Relaxed structures from a DFT study of the aqueous cleavage of the Si-O bond of Si(OH)3-OB(OH)3⁻ (a cluster model of borosilicate glass) by water (helped by H3PO4); 3 further explicit waters

They can include metastable forms and fragments. Learned potentials proposed many of the starting structures.

The reactants' complex (1 B, 17 H, 15 O, 1 P and 1 Si atoms, charge -1, singlet), relaxed in B3LYP-D4 in a continuum of water:
35
pbc="F F F"
O 1.094 0.411 -3.043
B 1.467 1.263 -1.91
O 0.11 1.949 -1.465
O 2.394 2.322 -2.197
O 1.937 0.409 -0.863
Si 2.227 0.224 0.708
O 1.886 -1.322 1.114
O 3.793 0.547 1.086
O 1.396 1.282 1.652
O -3.819 -2.669 1.067
O -0.407 -2.154 0.045
P -1.214 -1.375 -0.972
O -2.601 -2.112 -1.217
O -0.579 -1.479 -2.417
O -1.446 0.083 -0.609
O 0.558 3.616 0.518
O -1.15 0.659 2.038
O -1.536 -2.103 2.495
H 0.77 0.923 -3.798
H -0.546 1.249 -1.122
H 2.103 2.874 -2.936
H 1.05 -1.68 0.705
H 4.48 0.162 0.522
H 0.451 1.027 1.878
H -3.081 -2.547 1.713
H -4.076 -3.601 1.145
H 1.268 4.244 0.309
H 0.243 2.642 -0.746
H 0.073 -0.738 -2.667
H -3.086 -2.354 -0.368
H 0.987 2.9 1.046
H -1.256 -0.23 2.438
H -1.335 0.492 1.079
H -1.031 -2.205 1.645
H -1.122 -2.708 3.129

The products' complex (1 B, 17 H, 15 O, 1 P and 1 Si atoms, charge -1, singlet), relaxed in B3LYP-D4 in a continuum of water:
35
pbc="F F F"
O 2.836 -1.1 -0.019
B 2.086 -0.416 1.037
O 1.605 0.955 0.373
O 2.84 -0.035 2.198
O 0.934 -1.189 1.417
Si -2.423 0.057 0.582
O -1.361 0.002 1.826
O -2.54 -1.392 -0.156
O -3.875 0.52 1.181
O 0.32 -3.447 -0.045
O 0.052 -0.659 -4.049
P 0.267 -0.825 -2.472
O 1.757 -1.346 -2.367
O -0.716 -1.881 -2.039
O 0.153 0.516 -1.775
O -1.44 3.786 0.347
O -2.053 1.231 -0.505
O 0.167 2.339 2.067
H 3.715 -0.714 -0.143
H 1.044 0.811 -0.452
H 3.555 0.581 1.987
H -0.49 -0.486 1.678
H -1.884 -1.593 -0.879
H -4.189 0.115 2.003
H -0.052 -2.975 -0.829
H 1.101 -3.912 -0.382
H 0.59 0.042 -4.456
H 2.179 -1.254 -1.444
H 1.075 1.535 1.014
H -2.212 4.205 0.756
H -0.356 2.983 1.532
H -1.767 2.92 0.007
H -1.252 1.027 -1.067
H -0.46 1.596 2.204
H 0.792 -1.997 0.871

An intermediate (1 B, 17 H, 15 O, 1 P and 1 Si atoms, charge -1, singlet), relaxed in B3LYP-D4 in a continuum of water:
35
pbc="F F F"
O 2.752 -0.03 0.091
B 1.809 -0.001 1.197
O 1.858 -1.179 2.062
O 1.961 1.225 1.957
O 0.369 -0.053 0.61
Si -1.068 0.977 0.654
O -0.597 1.891 1.933
O -0.931 1.555 -0.883
O -2.054 -0.343 0.908
O -2.511 3.722 -1.338
O -1.603 -2.997 0.801
P -0.215 -3.369 0.086
O 0.175 -2.18 -0.782
O 0.853 -3.485 1.268
O -0.357 -4.707 -0.554
O 1.378 1.026 -2.127
O -2.784 2.06 0.712
O 0.635 -1.375 -3.295
H 2.873 -0.931 -0.24
H 2.739 -1.295 2.446
H 2.403 1.912 1.437
H 0.361 1.752 2.149
H -0.073 1.35 -1.357
H -3.007 -0.174 0.866
H -1.772 3.08 -1.449
H -2.085 4.572 -1.147
H -1.759 -2.016 0.877
H 0.282 -0.876 0.005
H 1.234 -2.603 1.573
H 1.928 0.712 -1.372
H 1.169 0.202 -2.629
H -2.976 2.447 1.582
H -2.809 2.809 0.048
H 0.459 -1.789 -2.411
H 1.364 -1.888 -3.675

An intermediate (1 B, 17 H, 15 O, 1 P and 1 Si atoms, charge -1, singlet), relaxed in B3LYP-D4 in a continuum of water:
35
pbc="F F F"
O 1.604 -1.58 -1.594
B 1.25 -0.197 -1.517
O 2.4 0.561 -0.794
O 1.08 0.409 -2.811
O 0.017 0.086 -0.716
Si -1.879 -0.194 -1.162
O -1.555 0.364 -2.679
O -3.569 -0.371 -1.433
O -1.579 -1.81 -0.77
O 3.089 -0.556 1.439
O -0.153 -1.756 3.947
P -0.456 -1.269 2.575
O 0.506 -0.284 1.926
O -0.596 -2.539 1.611
O -1.903 -0.573 2.574
O -0.249 2.352 1.587
O 1.758 2.972 -0.112
O -2.138 0.804 0.182
H 1.516 -2.03 -0.743
H 0.983 2.819 0.498
H 1.564 -0.067 -3.5
H -0.598 0.465 -2.903
H -3.811 -0.57 -2.347
H -2.38 -2.349 -0.854
H 2.14 -0.567 1.746
H 3.342 -1.487 1.337
H -2.053 -0.027 1.762
H 2.736 0.105 0.051
H -0.904 -2.306 0.689
H 0.2 -0.017 0.256
H 0.119 1.498 1.912
H 2.164 1.524 -0.556
H 1.403 3.476 -0.861
H -3.066 1.081 0.24
H -0.982 2.032 1.021
